Relaxed crystal structures

CsCrI3 (Pnnm), relaxed in r2SCAN+rVV10:
{"group": "Pnnm", "cell": {"a": 6.828, "b": 14.058, "c": 8.053}, "sites": [["Cs", "4g", 0.2339, 0.3327, 0], ["Cr", "2a", 0, 0, 0], ["Cr", "2d", 0, 0.5, 0.5], ["I", "4g", 0.2898, 0.8328, 0], ["I", "8h", 0.2314, 0.0809, 0.2454]]}

CsTiI3 (C2/m), relaxed in r2SCAN+U:
{"group": "C2/m", "cell": {"a": 14.407, "b": 8.312, "c": 7.049, "beta": 92.13}, "sites": [["Cs", "4i", 0.3329, 0, 0.2527], ["Ti", "2a", 0, 0, 0], ["Ti", "2c", 0, 0, 0.5], ["I", "4i", 0.1642, 0, 0.7638], ["I", "8j", 0.0811, 0.2466, 0.2577]]}
